Relaxed structures: I4/mmm MoSi2(001) on F-43m BP(100)

2 cells of MoSi2(001) on 2 of BP(100), with [1-10] along [001]; the film is strained by +0.1% and +0.1% in the plane and +0.2% along its normal. The learned potential PET-MAD placed the film on the substrate, for up to three pairs of terminations. DFT then relaxed up to 6 Å on each side of the interface, with the rest of the substrate held and the rest of the film rigid, and the same atoms of each slab alone.

The interface (20 B, 6 Mo, 20 P and 12 Si atoms), relaxed in r2SCAN+rVV10:
58
Lattice="3.201 3.201 0 -3.201 3.201 0 0 0 46.08" pbc="T T F"
B 3.195 3.197 6.56
P -0.001 1.741 6.835
P 0.002 4.653 6.838
B -1.598 1.602 8.033
B 1.6 1.599 8.031
P -1.596 3.201 9.176
P 1.599 3.201 9.175
B 0 0 10.301
B 0.001 3.202 10.301
P 0 1.601 11.432
P 0 4.802 11.432
B -1.601 1.601 12.563
B 1.601 1.601 12.563
P -1.6 3.201 13.695
P 1.6 3.201 13.695
B 0 0 14.827
B 0 3.201 14.827
P 0 1.601 15.959
P 0 4.802 15.959
B -1.601 1.601 17.09
B 1.601 1.601 17.09
P -1.6 3.201 18.222
P 1.6 3.201 18.222
B 0 0 19.354
B 0 3.201 19.354
P 0 1.601 20.486
P 0 4.802 20.486
B -1.601 1.601 21.617
B 1.601 1.601 21.617
P -1.599 3.201 22.75
P 1.599 3.201 22.75
B 0 0 23.879
B 0 3.201 23.889
P -0.001 1.593 25.014
P -0.001 4.81 25.015
B -1.601 1.601 26.154
B 1.598 1.601 26.154
P -1.568 3.202 27.245
P 1.564 3.202 27.245
B -0.002 3.214 28.475
Si -1.833 3.196 29.401
Si 1.827 3.196 29.402
Mo -0.003 1.672 30.601
Mo -0.003 4.72 30.597
Si -1.637 3.197 31.921
Si 1.632 3.197 31.921
Si -0.003 1.607 33.223
Si -0.003 4.788 33.223
Mo -1.603 3.197 34.511
Mo 1.598 3.197 34.511
Si -0.003 1.597 35.781
Si -0.003 4.798 35.781
Si -1.603 3.196 37.084
Si 1.598 3.196 37.084
Mo -0.003 1.595 38.341
Mo -0.003 4.796 38.341
Si -1.601 3.194 39.579
Si 1.6 3.194 39.579

The strained slab of I4/mmm MoSi2(001) alone (6 Mo and 12 Si atoms), relaxed in r2SCAN+rVV10:
18
Lattice="3.201 3.201 0 -3.201 3.201 0 0 0 24" pbc="T T F"
Si -1.608 3.197 6.929
Si 1.593 3.196 6.929
Mo -0.007 1.596 8.124
Mo -0.007 4.797 8.124
Si -1.608 3.197 9.407
Si 1.593 3.196 9.407
Si -0.007 1.596 10.705
Si -0.007 4.797 10.705
Mo -1.607 3.196 12.003
Mo 1.594 3.196 12.003
Si -0.007 1.596 13.273
Si -0.007 4.797 13.273
Si -1.607 3.195 14.576
Si 1.594 3.195 14.576
Mo -0.007 1.594 15.832
Mo -0.007 4.795 15.832
Si -1.605 3.193 17.07
Si 1.596 3.193 17.07

The interface (20 B, 6 Mo, 20 P and 12 Si atoms), relaxed in r2SCAN+rVV10:
58
Lattice="3.201 3.201 0 -3.201 3.201 0 0 0 48" pbc="T T F"
P 0.001 4.794 7.108
B -1.128 4.801 8.577
B 1.129 4.803 8.581
P -1.6 3.201 9.557
P 1.602 3.201 9.555
B 0.001 0.044 10.711
B 0.001 3.156 10.712
P 0.001 4.801 11.823
P 0 1.599 11.862
B -1.601 1.601 12.974
B 1.601 1.601 12.974
P -1.6 3.201 14.106
P 1.6 3.201 14.106
B 0 0 15.237
B 0 3.201 15.237
P 0 1.601 16.369
P 0 4.802 16.369
B -1.601 1.601 17.501
B 1.601 1.601 17.501
P -1.6 3.201 18.633
P 1.6 3.201 18.633
B 0 0 19.764
B 0 3.201 19.764
P 0 1.601 20.896
P 0 4.802 20.896
B -1.601 1.601 22.028
B 1.601 1.601 22.028
P -1.6 3.201 23.16
P 1.6 3.201 23.16
B 0 3.202 24.29
B 3.201 3.2 24.29
P -0.001 1.601 25.426
P -0.001 4.802 25.427
B -1.601 1.601 26.553
B 1.599 1.6 26.553
P -1.601 3.201 27.7
P 1.6 3.201 27.699
B -0.001 3.208 28.769
B -0.001 6.395 28.769
P -0.002 1.601 29.838
Si -0.002 3.62 30.698
Si -0.002 5.983 30.698
Mo -1.513 1.601 32
Mo 1.509 1.601 32
Si -0.002 3.244 33.292
Si -0.002 6.36 33.292
Si -1.592 1.601 34.622
Si 1.587 1.601 34.622
Mo -0.002 3.202 35.899
Mo 3.199 3.202 35.899
Si 1.598 1.601 37.169
Si 1.598 4.802 37.169
Si -0.002 3.2 38.472
Si 3.199 3.2 38.472
Mo 1.598 1.599 39.728
Mo 1.598 4.8 39.728
Si 0 3.199 40.966
Si 0 6.4 40.966
